Relaxed structures: amorphous SiO2/HfO2 with an oxide layer of 50% Nd and 50% Sr

Each slab has the added oxide between SiO2 below and HfO2 above. Learned potentials melted, quenched and relaxed it. DFT then relaxed only its middle, for up to 12 steps.

A slab (Hf24Nd4O106Si24Sr4), relaxed in r2SCAN:
162
Lattice="10.5 0 0 0 10.5 0 0 0 29" pbc="T T F"
O 3.771 7.743 5.122
O 9.585 5.311 5.226
O 9.465 2.635 5.349
O 9.933 0.17 5.401
O 1.26 6.575 5.399
O 5.697 9.625 5.403
O 1.648 9.165 5.5
O 7.476 1.032 5.763
Si 2.315 7.725 5.819
O 9.752 8.157 5.779
O 6.062 6.858 5.894
Si 5.131 8.196 5.909
Si 10.224 6.617 5.964
Si 9.016 1.282 6.117
O 4.958 1.707 6.1
Si 0.182 9.459 6.116
Si 6.038 0.501 6.226
Si 9.757 3.975 6.154
O 5.662 4.224 6.468
O 0.708 3.971 6.871
Si 4.71 3.021 7.038
O 3.136 3.356 7.066
Si 5.891 5.716 7.068
O 8.655 4.036 7.343
O 2.402 7.455 7.429
O 9.818 6.382 7.535
O 4.741 8.423 7.48
O 9.345 1.273 7.737
O 0.458 9.829 7.692
O 6.136 0.165 7.786
Si 1.774 3.389 7.936
O 4.539 5.926 7.959
O 7.151 5.95 8.057
Si 8.667 5.42 8.177
Si 3.788 7.325 8.236
O 1.317 1.88 8.367
Si 0.189 0.711 8.526
O 5.104 2.772 8.582
O 1.933 4.255 9.324
Si 6.516 10.262 9.326
O 8.992 4.877 9.66
O 7.92 9.57 9.709
O 3.529 7.594 9.756
O 5.331 9.456 10.043
O 10.424 0.744 10.07
O 6.595 1.235 10.084
Si 5.6 2.5 10.058
O 8.745 7.263 10.47
Si 1.411 4.559 10.889
O 0.471 5.89 10.946
Si 4.241 8.559 10.86
Si 9.34 5.839 10.962
Sr 2.086 1.195 11.052
O 4.317 2.44 11.115
O 6.392 3.533 11.102
Si 8.496 8.761 11.055
Sr 8.968 2.481 11.304
O 3.099 9.53 11.449
O 0.72 3.247 11.459
O 9.94 9.283 11.594
O 2.623 4.986 11.911
O 4.67 7.558 12.031
O 8.626 5.214 12.222
Si 5.289 3.137 12.325
O 7.444 8.696 12.259
Sr 6.651 6.459 12.883
Si 10.217 10.19 12.937
O 1.079 0.583 13.107
O 8.988 0.715 13.129
O 4.811 4.509 13.068
Nd 2.691 8.257 13.349
O 5.646 2.051 13.393
Si 3.177 4.828 13.427
Sr 6.795 10.45 13.862
O 0.084 8.925 13.962
O 4.555 9.236 14.25
O 2.756 3.523 14.287
O 3.067 6.138 14.353
Nd 0.875 2.121 15.01
O 6.889 3.988 15.227
Nd 4.87 2.969 15.584
O 2.066 8.941 15.605
Si 0.368 9.091 15.595
O 9.463 3.174 15.652
O 10.335 0.13 15.911
O 2.916 1.205 15.949
Hf 3.942 10.042 15.884
O 5.716 0.757 15.966
O 10.036 7.889 16.247
Si 8.085 3.712 16.253
Nd 2.798 6.167 17.108
O 4.867 4.875 17.31
O 8.153 5.029 17.305
O 0.741 5.004 17.362
O 7.63 2.61 17.466
O 4.738 7.604 17.561
O 1.053 2.283 17.663
O 7.92 7.523 17.819
O 4.375 10.229 17.835
O 8.06 10.479 17.766
O 4.518 2.293 17.863
Hf 9.883 6.516 17.857
O 1.198 10.272 17.923
Hf 9.93 0.811 17.989
Hf 6.288 6.327 18.035
O 1.19 7.455 18.009
Hf 6.26 0.94 18.052
Hf 2.739 1.069 18.281
O 2.798 4.781 19.02
Hf 0.962 3.819 19.058
Hf 4.532 3.77 19.228
Hf 8.066 3.691 19.288
Hf 4.486 8.783 19.338
Hf 8.053 8.947 19.278
O 6.345 4.845 19.428
O 9.72 4.875 19.404
Hf 1.175 8.854 19.382
O 9.674 2.278 19.514
O 6.263 9.991 19.467
O 9.824 10.019 19.499
O 6.372 2.256 19.698
O 6.213 7.472 19.743
O 9.755 7.547 19.686
O 2.858 10.119 19.727
O 2.746 2.398 19.759
O 2.909 7.569 19.798
O 1.039 3.443 21.39
O 4.545 3.442 21.384
O 8.043 3.443 21.387
O 1.044 8.694 21.401
O 4.546 8.694 21.401
O 8.048 8.697 21.402
O 1.044 0.916 21.588
O 4.544 0.915 21.587
O 8.044 0.915 21.595
O 1.046 6.168 21.588
O 4.545 6.168 21.584
O 8.045 6.17 21.589
Hf 2.794 2.032 21.871
Hf 6.294 2.031 21.872
Hf 9.793 2.034 21.876
Hf 2.796 7.285 21.881
Hf 6.295 7.286 21.881
Hf 9.796 7.286 21.883
Hf 1.044 4.696 22.974
Hf 4.544 4.695 22.969
Hf 8.043 4.695 22.973
Hf 1.044 9.95 22.983
Hf 4.543 9.949 22.984
Hf 8.044 9.947 22.987
O 2.795 3.403 23.34
O 6.293 3.401 23.341
O 9.79 3.403 23.348
O 2.794 0.599 23.405
O 6.291 0.596 23.408
O 9.795 0.598 23.409
O 2.796 5.844 23.402
O 6.292 5.842 23.402
O 9.794 5.843 23.402
O 2.794 8.656 23.355
O 6.296 8.653 23.356
O 9.797 8.655 23.358

A slab (Hf24Nd4O106Si24Sr4), relaxed in r2SCAN:
162
Lattice="10.5 0 0 0 10.5 0 0 0 29" pbc="T T F"
O 0.125 0.099 5.06
O 0.422 7.996 5.118
O 2.744 9.601 5.267
O 8.546 9.056 5.364
O 8.246 1.367 5.485
Si 1.164 9.407 5.526
O 8.871 6.288 5.627
O 7.656 3.997 5.669
Si 9.131 0.048 5.767
Si 9.46 7.758 5.848
O 4.395 0.877 6.217
O 6.388 6.367 6.204
O 4.925 8.612 6.282
Si 7.702 5.45 6.403
Si 7.792 2.586 6.474
Si 3.871 9.848 6.452
O 3.899 6.18 6.924
O 3.931 3.467 7.028
Si 5.206 7.167 6.965
O 6.352 2.299 7.128
O 1.158 9.436 7.138
Si 4.771 2.083 7.26
O 9.299 10.493 7.396
O 9.624 7.905 7.483
O 8.867 2.793 7.685
Si 3.706 4.853 7.86
Si 10.282 9.322 7.944
O 7.91 5.144 8.009
O 3.472 9.816 8.04
O 5.641 7.363 8.53
O 2.251 5.004 8.559
O 4.45 1.598 8.773
Si 8.786 3.986 8.796
O 10.217 4.683 8.945
Si 3.535 0.366 9.303
O 4.607 4.706 9.255
O 1.996 0.992 9.372
O 0.093 9.354 9.523
Sr 2.608 7.849 9.592
Si 1.115 4.746 9.734
Si 6.076 7.489 10.135
O 8.044 3.715 10.162
O 7.291 6.406 10.234
O 1.149 3.267 10.438
O 3.857 9.927 10.498
Si 1.548 1.747 10.71
O 1.286 5.988 10.706
O 4.675 6.741 10.817
Si 4.705 5.088 10.861
Si 7.524 5.021 11.005
O 6.248 8.771 10.984
Si 0.207 9.376 11.19
O 0.287 0.82 11.463
O 6.077 4.534 11.498
O 1.643 8.783 11.567
O 2.772 1.72 11.732
O 3.674 4.651 12.001
O 9.58 8.651 11.975
O 8.63 5.279 12.122
Nd 4.332 8.978 12.713
O 9.48 2.879 12.794
Si 10.262 1.495 13.043
Nd 0.943 6.732 13.008
Si 2.805 1.601 13.358
Si 8.925 4.307 13.409
Si 3.714 4.386 13.658
O 9.528 0.377 13.83
O 1.208 1.867 13.751
O 3.464 0.274 13.878
O 3.811 2.772 13.857
O 2.28 4.933 14.049
O 7.517 4.129 14.145
Sr 8.214 8.749 14.07
O 10.037 5.144 14.164
O 2.804 7.769 14.173
O 5.811 8.667 14.237
O 5.028 4.891 14.541
O 0.308 8.019 14.839
Si 6.47 4.432 15.358
Si 1.792 7.949 15.52
Nd 0.84 4.058 15.807
Sr 4.879 7.279 15.942
Sr 4.697 1.268 15.951
Nd 10.297 0.317 16.137
O 9.469 2.524 16.279
O 6.408 3.103 16.263
O 6.842 5.725 16.257
O 2.072 6.521 16.33
O 2.101 9.344 16.313
O 8.357 9.673 16.254
O 2.408 2.524 16.351
O 6.515 0.8 17.796
Hf 7.927 2.47 17.771
O 6.406 7.943 17.89
O 1.063 4.387 18.026
O 1.196 0.791 18.092
O 3.768 0.837 18.131
O 9.06 0.762 18.131
O 3.635 4.414 18.121
O 8.652 4.43 18.067
O 3.727 7.843 18.088
O 8.971 7.769 18.09
Hf 7.686 6.245 18.206
Hf 7.706 9.574 18.177
O 1.195 7.894 18.301
Hf 2.394 2.58 18.355
Hf 2.285 6.145 18.443
Hf 2.353 9.569 18.474
O 6.183 2.851 19.207
O 6.113 5.969 19.433
Hf 5.21 0.955 19.52
Hf 10.129 4.337 19.604
Hf 5.058 7.917 19.576
Hf 10.325 0.876 19.697
Hf 4.906 4.345 19.652
Hf 10.245 7.86 19.681
O 6.167 9.665 19.729
O 0.913 2.645 19.814
O 0.838 6.032 19.887
O 8.869 2.585 19.95
O 0.919 9.644 19.971
O 8.864 9.561 20.028
O 3.71 2.585 20.06
O 8.807 6.105 20.054
O 3.619 6.155 20.081
O 3.659 9.542 20.063
O 4.768 0.85 21.721
O 10.02 0.851 21.732
O 4.768 4.357 21.726
O 10.019 4.353 21.733
O 4.767 7.849 21.722
O 10.02 7.848 21.732
O 2.241 0.85 21.918
O 7.492 0.851 21.922
O 2.238 4.353 21.913
O 7.493 4.351 21.923
O 2.238 7.847 21.919
O 7.492 7.851 21.925
Hf 3.357 2.602 22.2
Hf 8.61 2.601 22.213
Hf 3.358 6.101 22.205
Hf 8.61 6.103 22.216
Hf 3.356 9.599 22.202
Hf 8.608 9.601 22.215
Hf 0.775 0.849 23.313
Hf 6.018 0.85 23.307
Hf 0.776 4.35 23.314
Hf 6.022 4.351 23.31
Hf 0.773 7.848 23.317
Hf 6.017 7.85 23.311
O 1.922 2.603 23.73
O 4.725 2.602 23.674
O 7.166 2.601 23.734
O 9.98 2.601 23.687
O 1.922 6.096 23.737
O 4.724 6.109 23.684
O 7.166 6.099 23.738
O 9.977 6.106 23.693
O 1.923 9.597 23.735
O 4.725 9.602 23.675
O 7.167 9.601 23.738
O 9.981 9.602 23.686

A slab (Hf24Nd4O106Si24Sr4), relaxed in r2SCAN:
162
Lattice="10.5 0 0 0 10.5 0 0 0 29" pbc="T T F"
O 7.008 1.477 5.116
O 7.602 4.289 5.149
O 7.91 9.407 5.201
O 3.692 1.853 5.316
O 3.615 4.779 5.417
O 8.846 6.849 5.374
O 2.352 7.379 5.492
O 5.194 10.15 5.52
O 0.074 8.82 5.724
O 2.514 9.981 5.818
Si 6.789 10.482 5.76
Si 7.038 2.917 5.886
Si 9.007 8.393 5.927
Si 7.943 5.652 6.021
Si 3.836 0.393 6.07
Si 3.943 3.288 6.071
Si 2.973 6.073 6.239
Si 1.629 8.667 6.212
O 6.534 6.389 6.333
O 5.534 3.272 6.426
O 1.665 5.462 6.99
O 8.116 2.613 7.052
O 4.109 6.675 7.245
O 2.869 3.189 7.3
O 8.678 5.124 7.385
O 6.96 10.434 7.381
O 8.649 8.45 7.525
O 0.127 3.354 7.604
O 3.984 0.674 7.675
Si 5.672 6.67 7.665
Si 1.584 4.051 7.768
O 1.655 8.47 7.838
Si 9.042 3.619 7.9
Si 7.398 9.168 8.301
O 6.181 8.06 8.36
O 5.913 5.393 8.633
Si 3.523 0.401 9.231
O 1.545 4.525 9.332
Si 1.559 8.368 9.429
O 8.882 3.419 9.463
O 2.949 1.847 9.726
O 8.01 9.374 9.775
O 2.492 9.723 9.752
O 0.018 8.281 9.935
O 8.119 6.751 9.956
O 2.379 7.029 9.981
O 4.884 0.127 10.114
Si 6.675 5.935 10.117
O 6.885 1.928 10.259
Si 2.275 5.46 10.418
Si 8.91 8.131 10.471
Si 7.937 3.127 10.737
O 3.629 4.474 10.651
Si 3.313 2.86 10.924
O 7 4.493 10.862
Si 5.747 1.153 11.053
O 5.654 6.719 11.084
O 4.69 2.301 11.617
O 1.571 5.439 11.888
O 2.087 2.865 11.969
O 8.893 8.317 12.032
O 8.653 2.717 12.056
O 6.222 0.187 12.271
Nd 4.858 8.568 12.573
Sr 5.457 4.673 12.799
Si 1.847 4.195 12.92
O 2.853 8.964 13.528
Sr 9.911 1.532 13.608
Si 6.682 0.382 13.902
O 0.665 3.779 13.913
O 3.141 4.414 13.86
O 9.174 5.806 13.898
O 5.26 6.85 13.876
O 6.423 1.962 14.191
O 8.174 10.391 14.161
Nd 9.146 8.029 14.251
O 1.894 0.963 14.398
O 5.566 9.942 14.609
Si 2.1 9.872 14.671
O 6.592 4.941 15.027
O 0.609 9.215 14.975
Hf 9.9 4.676 15.228
Si 6.122 6.509 15.229
O 8.791 3.022 15.424
O 7.293 7.546 15.51
Nd 2.718 2.76 15.572
Hf 6.832 3.067 15.775
Sr 2.57 7.186 15.865
O 2.931 9.651 16.075
O 4.833 3.099 16.22
O 0.199 6.316 16.183
O 4.959 6.589 16.371
O 0.843 3.452 16.599
Nd 5.097 10.058 16.987
O 6.654 1.731 17.43
Sr 0.097 9.895 17.419
O 8.977 4.749 17.832
O 3.803 1.338 17.907
O 9.021 8.149 17.94
O 6.289 4.662 18.016
O 9.379 1.416 18.058
O 3.673 4.646 18.067
Hf 10.221 6.531 18.133
O 4.188 8.202 18.171
Hf 5.124 2.957 18.298
Hf 10.322 3.18 18.304
O 1.389 7.641 18.273
Hf 4.977 6.284 18.355
O 6.762 9.921 18.827
O 0.763 5.05 19.053
O 1.569 10.092 19.237
Hf 7.842 1.17 19.329
O 1.473 2.659 19.342
Hf 7.726 4.73 19.531
O 6.571 6.704 19.486
Hf 2.752 8.424 19.548
Hf 7.875 8.383 19.55
Hf 2.747 1.098 19.618
O 6.638 2.853 19.72
Hf 2.505 4.508 19.665
O 9.115 3.154 20.031
O 3.592 6.415 20.002
O 9.085 6.467 20.008
O 3.92 2.957 20.069
O 3.962 10.017 20.127
O 8.998 10.021 20.096
O 7.911 1.235 21.707
O 2.661 1.252 21.707
O 2.661 4.746 21.701
O 7.911 4.735 21.701
O 7.911 8.238 21.705
O 2.661 8.254 21.704
O 5.19 1.243 21.9
O 10.44 1.245 21.903
O 5.19 4.743 21.896
O 10.44 4.742 21.902
O 5.19 8.246 21.898
O 10.438 8.247 21.904
Hf 4.075 2.993 22.186
Hf 9.326 2.992 22.188
Hf 4.078 6.494 22.182
Hf 9.328 6.492 22.188
Hf 4.074 9.995 22.189
Hf 9.324 9.995 22.191
Hf 1.411 1.248 23.294
Hf 6.66 1.238 23.291
Hf 1.416 4.745 23.289
Hf 6.663 4.738 23.287
Hf 1.413 8.248 23.291
Hf 6.661 8.238 23.29
O 0.265 2.997 23.719
O 2.708 3.001 23.662
O 5.514 2.991 23.714
O 7.955 2.986 23.659
O 0.271 6.497 23.714
O 2.711 6.498 23.655
O 5.517 6.491 23.71
O 7.96 6.482 23.66
O 0.263 10 23.72
O 2.706 9.999 23.664
O 5.513 9.991 23.717
O 7.955 9.983 23.665

A slab (Hf24Nd4O106Si24Sr4), relaxed in r2SCAN:
162
Lattice="10.5 0 0 0 10.5 0 0 0 29" pbc="T T F"
O 0.666 5.363 5.078
O 9.705 2.914 5.16
O 2.442 7.147 5.448
O 4.953 0.424 5.519
O 10.183 0.298 5.587
O 7.594 1.298 5.598
O 0.193 8.203 5.684
O 2.316 9.972 5.685
Si 9.18 1.547 5.937
Si 10.303 4.247 5.894
O 4.221 5.457 5.926
Si 0.956 6.766 5.901
O 5.508 2.968 6.054
O 4.506 8.368 6.146
Si 6.073 1.426 6.201
O 6.653 5.391 6.191
Si 0.749 9.684 6.15
Si 3.874 9.891 6.221
O 9.153 5.271 6.352
Si 3.725 6.947 6.384
Si 5.353 4.503 6.571
O 0.578 3.699 7.215
Si 7.882 5.614 7.197
O 9.308 1.839 7.535
O 0.909 6.389 7.5
O 6.154 0.969 7.766
O 7.91 7.113 7.847
O 0.769 9.697 7.783
O 3.804 10.355 7.785
O 3.369 6.848 7.98
O 8.24 9.757 7.97
O 5.13 4.514 8.192
Si 10.492 2.656 8.31
O 7.689 4.542 8.418
Si 4.909 0.551 8.735
O 1.204 1.643 8.688
Si 2.011 6.292 8.686
Si 7.7 8.519 8.674
O 6.032 8.212 8.884
Si 1.067 0.079 9.137
Si 6.322 4.579 9.267
O 2.263 4.784 9.328
O 4.249 1.896 9.44
O 9.939 3.057 9.779
O 2.341 9.875 9.927
O 1.252 7.02 9.962
O 5.411 10.292 10.049
Si 5.454 7.442 10.131
O 5.888 5.863 10.171
O 8.152 8.506 10.348
O 6.3 3.364 10.35
O 3.88 7.73 10.412
O 0.13 0.451 10.46
Si 4.872 2.678 10.692
Si 2.346 4.196 10.845
Si 0.055 2.067 10.969
Si 3.021 8.96 11.059
O 1.538 2.85 11.196
O 3.914 3.855 11.224
Si 5.294 0.091 11.619
Si 1.235 6.819 11.596
O 6.049 7.809 11.619
Si 7.428 8.678 11.78
O 2.109 5.45 11.864
O 5.149 1.684 11.97
O 1.961 8.247 12.058
O 3.946 9.848 12.085
O 6.753 10.199 12.167
O 9.766 1.998 12.31
O 0.026 6.756 12.615
Sr 5.412 5.511 12.793
O 8.172 8.41 13.138
Sr 7.922 1.512 13.532
Sr 10.405 9.209 13.472
O 7.634 5.352 13.835
O 5.168 7.432 14.393
O 3.955 4.859 14.626
O 9.396 3.397 14.758
O 9.61 0.555 14.919
O 6.705 3.154 14.908
Si 7.953 4.188 14.933
Nd 0.282 6.002 14.855
O 2.054 1.132 15.079
Nd 7.388 7.244 15.228
Nd 3.791 2.693 15.299
O 9.603 7.791 15.323
O 2.124 7.225 15.409
Hf 0.302 1.997 15.591
Hf 3.998 6.562 15.642
O 1.718 3.794 15.816
O 8.487 5.186 16.187
O 5.787 5.851 16.559
Nd 2.131 9.807 16.895
Sr 8.985 9.902 17.055
O 0.418 0.843 17.231
O 4.052 0.681 17.28
O 6.952 0.756 17.439
O 4.063 8.395 17.416
O 6.981 8.443 17.429
O 3.842 3.266 17.54
O 0.041 3.167 17.585
Hf 1.907 4.311 17.748
O 0.363 8.608 17.669
O 7.206 3.586 17.905
O 3.373 5.765 17.914
Hf 5.529 9.965 17.929
Hf 9.064 4.499 18.039
Hf 5.417 4.595 18.043
O 0.478 5.691 18.021
O 8.696 6.179 18.963
Hf 0.244 1.718 19.137
Hf 7.252 1.895 19.143
Hf 3.859 7.339 19.13
Hf 0.102 7.427 19.104
O 2.069 0.686 19.185
O 8.981 0.835 19.187
Hf 3.739 1.812 19.153
Hf 7.227 7.479 19.208
O 5.625 6.113 19.31
O 5.466 0.73 19.508
O 1.99 3.289 19.519
O 2.042 8.058 19.613
O 5.457 8.648 19.636
O 5.371 3.261 19.676
O 9.033 3.309 19.694
O 8.923 8.562 19.667
O 0.224 2.093 21.312
O 3.727 2.091 21.307
O 7.226 2.095 21.306
O 0.233 7.344 21.293
O 3.727 7.342 21.304
O 7.226 7.345 21.297
O 0.233 4.619 21.496
O 3.73 4.618 21.497
O 7.23 4.622 21.495
O 0.231 9.874 21.49
O 3.732 9.87 21.503
O 7.229 9.872 21.497
Hf 1.981 3.503 21.79
Hf 5.48 3.505 21.786
Hf 8.979 3.507 21.791
Hf 1.979 8.756 21.782
Hf 5.481 8.757 21.788
Hf 8.98 8.759 21.776
Hf 0.229 0.838 22.892
Hf 3.731 0.842 22.892
Hf 7.23 0.843 22.89
Hf 0.233 6.096 22.88
Hf 3.731 6.089 22.887
Hf 7.231 6.094 22.882
O 8.981 7.39 23.247
O 1.979 2.135 23.266
O 5.478 2.136 23.261
O 8.973 2.139 23.268
O 1.982 4.945 23.312
O 5.481 4.943 23.31
O 8.982 4.95 23.31
O 1.974 7.387 23.257
O 5.483 7.385 23.26
O 1.976 10.193 23.311
O 5.483 10.193 23.318
O 8.982 10.195 23.308

A slab (Hf24Nd4O106Si24Sr4), relaxed in r2SCAN:
162
Lattice="10.5 0 0 0 10.5 0 0 0 30" pbc="T T F"
O 6.724 8.22 5.437
O 9.567 7.525 5.458
O 1.742 6.793 5.914
O 4.538 7.1 5.958
Si 8.147 7.855 6.226
Si 0.199 6.823 6.437
Si 5.357 8.448 6.375
O 7.968 3.675 6.607
O 10.166 5.298 6.686
Si 3.17 6.574 6.686
O 4.016 9.436 6.717
O 6.979 1.038 6.899
O 5.403 3.307 6.887
O 3.407 5.007 6.938
O 8.493 9.266 7.008
O 7.877 6.436 7.071
Si 6.842 2.643 7.235
Si 8.683 5.002 7.292
O 6.141 8.973 7.732
Si 7.304 10.127 7.72
O 0.11 7.643 7.838
Si 4.506 4.257 7.854
O 3.148 7.397 8.091
Si 3.329 9.028 8.166
O 1.824 9.548 8.415
O 6.963 2.756 8.845
O 5.345 5.358 8.767
O 3.683 3.305 8.865
O 8.854 4.557 8.866
Si 0.592 8.653 9.002
O 7.638 0.006 9.246
O 9.391 1.949 9.492
O 4.172 9.455 9.482
O 10.077 9.801 9.486
Si 8.387 3.209 9.597
Si 9.036 0.425 9.951
O 0.899 7.721 10.263
Si 5.424 5.302 10.447
Si 3.613 3.03 10.47
O 3.394 1.378 10.587
Si 3.68 10.281 10.812
O 4.987 3.773 10.973
O 2.435 3.969 11.146
O 6.912 5.466 11.109
O 4.542 6.465 11.059
O 8.594 3.521 11.159
O 8.886 0.44 11.547
O 2.522 9.327 11.584
Si 1.421 8.098 11.726
O 4.938 10.025 11.817
O 0.297 5.069 12.101
Si 1.927 5.071 12.242
O 2.213 6.747 12.231
Si 9.596 3.98 12.331
O 8.595 7.003 12.271
Si 7.497 5.859 12.58
O 0.257 8.473 12.774
O 10.42 2.744 12.902
Nd 4.594 7.696 12.909
Si 8.238 0.252 13.006
O 6.78 0.918 13.105
Si 5.205 0.46 13.186
O 4.329 1.745 13.187
O 8.443 4.668 13.312
Si 9.28 7.972 13.388
O 8.208 9.202 13.377
O 2.697 4.72 13.64
O 6.318 6.259 13.617
O 9.077 0.992 14.169
Si 0.049 1.804 14.223
O 1.249 0.8 14.303
O 5.086 9.764 14.309
Sr 5.237 3.429 14.538
O 9.463 7.384 14.832
O 3.714 6.918 14.878
Si 2.754 5.567 15.106
O 10.328 2.693 15.572
O 1.291 5.952 15.551
Sr 9.436 5.184 15.849
Sr 1.255 8.424 15.797
O 4.691 1.682 16.001
O 3.693 4.657 16.08
Hf 5.115 10.397 16.347
Nd 5.694 6.526 16.439
Sr 2.06 1.392 16.467
O 7 4.721 16.536
Nd 8.79 1.07 16.663
O 3.317 9.636 16.729
O 7.049 9.993 16.749
O 10.444 10.12 16.896
O 5.37 8.152 18.171
O 8.797 2.888 18.346
O 1.457 2.84 18.409
O 1.639 8.213 18.444
O 5.134 0.175 18.527
O 5.464 2.899 18.461
Nd 3.454 4.163 18.528
O 8.888 5.448 18.507
O 5.387 5.577 18.466
O 8.708 8.235 18.527
O 1.463 5.481 18.58
O 1.784 0.23 18.691
Hf 7.017 4.159 18.691
O 8.674 0.239 18.765
Hf 3.374 9.428 18.839
Hf 7.003 9.396 18.856
Hf 10.458 9.446 18.882
Hf 10.467 4.141 19.041
Hf 5.253 1.598 20.068
Hf 1.702 6.806 20.06
Hf 5.233 6.785 20.102
Hf 8.728 6.817 20.065
Hf 1.729 1.59 20.15
Hf 8.704 1.635 20.202
O 3.477 2.608 20.212
O 3.52 7.919 20.16
O 7.05 2.743 20.323
O 6.926 7.938 20.304
O 10.468 7.918 20.325
O 7.005 5.399 20.45
O 6.902 0.171 20.529
O 10.439 2.735 20.477
O 3.5 5.461 20.507
O 3.502 0.122 20.565
O 10.489 0.178 20.554
O 10.434 5.418 20.615
O 1.719 1.31 22.226
O 5.231 1.312 22.223
O 8.724 1.317 22.223
O 1.727 6.56 22.218
O 5.222 6.562 22.22
O 8.723 6.565 22.217
O 1.725 4.031 22.414
O 5.224 4.033 22.41
O 8.724 4.038 22.418
O 1.722 9.283 22.415
O 5.223 9.284 22.419
O 8.723 9.288 22.414
Hf 3.474 5.149 22.701
Hf 10.475 5.149 22.701
Hf 6.973 5.151 22.7
Hf 3.473 10.397 22.706
Hf 6.973 10.403 22.707
Hf 10.473 10.403 22.707
Hf 1.723 2.564 23.808
Hf 5.224 2.565 23.805
Hf 8.723 2.565 23.809
Hf 1.722 7.81 23.804
Hf 5.222 7.812 23.806
Hf 8.722 7.815 23.802
O 3.475 1.268 24.175
O 6.977 1.27 24.183
O 10.471 1.269 24.183
O 3.474 3.71 24.231
O 6.971 3.713 24.229
O 10.474 3.712 24.232
O 3.473 6.516 24.176
O 6.972 6.519 24.175
O 10.475 6.519 24.172
O 3.47 8.959 24.234
O 6.973 8.961 24.232
O 10.471 8.96 24.231

A slab (Hf24Nd4O106Si24Sr4), relaxed in r2SCAN:
162
Lattice="10.5 0 0 0 10.5 0 0 0 29" pbc="T T F"
O 8.241 4.316 5.044
O 5.349 4.508 5.176
O 0.232 5.026 5.163
O 10.277 2.437 5.566
O 2.716 5.594 5.577
O 0.695 7.567 5.634
Si 9.689 3.949 5.75
O 0.072 10.287 5.812
Si 6.854 4.629 5.859
O 8.18 1.117 6.006
Si 1.188 6.043 5.981
O 2.595 9.152 5.993
Si 3.985 4.705 6.102
O 5.634 1.477 6.226
O 3.477 3.138 6.341
Si 0.996 9.025 6.3
Si 9.772 1.103 6.364
O 6.851 6.189 6.369
O 5.046 8.304 6.805
Si 7.044 1.832 6.921
Si 4.295 1.884 7.038
O 6.988 3.467 7.01
Si 3.743 9.258 7.142
Si 5.669 6.847 7.308
O 3.729 0.395 7.355
O 9.613 4.097 7.377
O 4.532 5.652 7.353
O 0.929 5.877 7.592
O 0.747 9.041 7.911
O 9.845 1.242 8.015
O 7.288 1.22 8.417
O 4.702 2.615 8.422
Si 10.188 5.199 8.415
O 3.22 8.6 8.535
O 8.946 6.193 8.7
O 6.398 7.083 8.733
Si 8.728 1.158 9.159
O 6.633 4.499 9.187
Si 1.697 8.644 9.189
Si 7.418 5.928 9.339
Si 5.486 3.417 9.638
O 0.209 4.445 9.725
O 8.921 10.187 9.778
O 1.642 7.281 10.004
O 1.471 9.825 10.342
O 8.67 2.24 10.368
O 4.31 4.254 10.431
O 6.118 2.431 10.773
O 7.441 6.072 10.944
O 7.411 8.626 11.135
Si 0.447 4.461 11.329
Si 8.464 9.815 11.268
O 2.103 4.766 11.512
Si 7.531 2.105 11.574
Nd 3.203 6.826 11.552
Si 3.476 3.853 11.79
O 10.193 5.852 11.834
O 3.128 2.288 11.874
Si 6.985 7.289 11.905
Si 0.955 9.743 11.875
O 7.633 0.5 11.975
O 9.853 9.506 12.075
O 0.115 3.217 12.192
O 5.441 7.263 12.329
O 1.686 8.44 12.583
O 1.408 0.498 12.778
O 7.592 2.808 12.987
O 4.181 4.451 13.086
Si 2.595 1.556 13.23
Si 9.401 6.208 13.181
O 8.05 7.196 13.162
O 2.603 6.559 13.936
O 3.778 0.8 14.03
O 8.865 5.035 14.103
O 10.446 7.107 14.104
Si 1.467 7.705 14.084
O 1.949 2.495 14.386
Sr 5.618 2.735 14.39
Sr 9.88 2.855 14.386
Sr 5.017 6.715 14.707
O 1.79 8.696 15.264
Sr 2.395 4.522 15.541
Nd 2.254 0.264 15.85
O 5.242 4.672 15.978
Nd 8.674 6.313 16.037
O 0.097 1.09 16.131
O 6.299 8.286 16.069
Nd 7.879 10.009 16.117
O 0.048 4.839 16.225
O 6.416 1.417 16.335
O 9.507 8.313 16.48
O 3.932 10.267 17.669
O 1.602 3.044 17.776
O 6.785 6.381 17.788
O 4.165 6.548 17.798
O 1.41 6.551 17.914
O 1.293 9.95 17.937
O 4.387 2.962 17.954
O 9.429 3.005 18.004
Hf 5.329 4.847 17.968
O 9.148 10.317 18.011
Hf 5.425 1.154 18.055
Hf 0.157 1.304 18.13
Hf 5.641 8.091 18.075
O 6.564 9.9 18.083
Hf 0.292 4.69 18.218
O 9.422 6.344 18.191
Hf 0.174 8.211 18.195
O 6.954 4.447 19.241
O 6.939 1.418 19.424
Hf 2.906 2.985 19.446
Hf 2.825 6.557 19.445
Hf 8.001 6.296 19.538
Hf 2.809 10.012 19.453
O 1.716 1.29 19.596
Hf 8.239 2.931 19.59
O 6.99 8.078 19.645
Hf 8.012 9.99 19.576
O 1.775 4.741 19.679
O 1.729 8.264 19.747
O 4.28 4.829 19.845
O 4.281 8.323 19.774
O 4.242 1.197 19.929
O 9.495 8.366 19.88
O 9.486 1.24 20.008
O 9.467 4.69 20.012
O 3.113 3.01 21.604
O 8.362 3.003 21.605
O 3.112 6.505 21.604
O 8.361 6.507 21.604
O 3.111 10.003 21.603
O 8.361 10.006 21.605
O 0.392 3.004 21.8
O 5.641 3.005 21.802
O 0.39 6.5 21.801
O 5.641 6.506 21.799
O 0.388 10.003 21.801
O 5.641 10.005 21.801
Hf 4.529 1.254 22.085
Hf 9.777 1.255 22.087
Hf 4.527 4.755 22.087
Hf 9.777 4.752 22.087
Hf 4.527 8.256 22.086
Hf 9.776 8.252 22.086
Hf 1.865 3.004 23.19
Hf 7.114 3.004 23.191
Hf 1.864 6.502 23.191
Hf 7.113 6.505 23.189
Hf 1.863 10.002 23.188
Hf 7.115 10.005 23.192
O 0.72 1.254 23.613
O 3.161 1.256 23.556
O 5.969 1.254 23.616
O 8.412 1.258 23.562
O 0.718 4.752 23.617
O 3.161 4.757 23.563
O 5.967 4.756 23.614
O 8.408 4.755 23.559
O 0.72 8.252 23.611
O 3.162 8.254 23.561
O 5.97 8.257 23.613
O 8.412 8.255 23.563
